Relaxed structures from a DFT study of the gas-phase abstraction ReCl5 + H → ReCl4 + HCl

They can include metastable forms and fragments. Learned potentials proposed many of the starting structures.

A free molecule (4 Cl and 1 Re atoms, quartet), relaxed in ωB97X-D3(BJ):
5
pbc="F F F"
Re 0.001 0 0
Cl 2.167 -0.089 -0.524
Cl -0.645 -0.77 1.992
Cl -0.597 -1.139 -1.822
Cl -0.926 1.998 0.353

A free molecule (4 Cl and 1 Re atoms, doublet), relaxed in ωB97X-D3(BJ):
5
pbc="F F F"
Re 0 0 0
Cl 0.188 0.54 -2.139
Cl 1.936 0.576 0.904
Cl -1.847 1.01 0.683
Cl -0.277 -2.126 0.552

The products' complex (5 Cl, 1 H and 1 Re atoms, quartet), relaxed in ωB97X-D3(BJ):
7
pbc="F F F"
Re -0.389 -0.211 -0.362
Cl -1.056 1.88 -0.033
Cl 1.979 0.452 0.426
Cl -0.576 -0.997 1.8
Cl 0.558 -0.104 -2.436
Cl -2.247 -1.217 -1.064
H 1.732 0.197 1.669
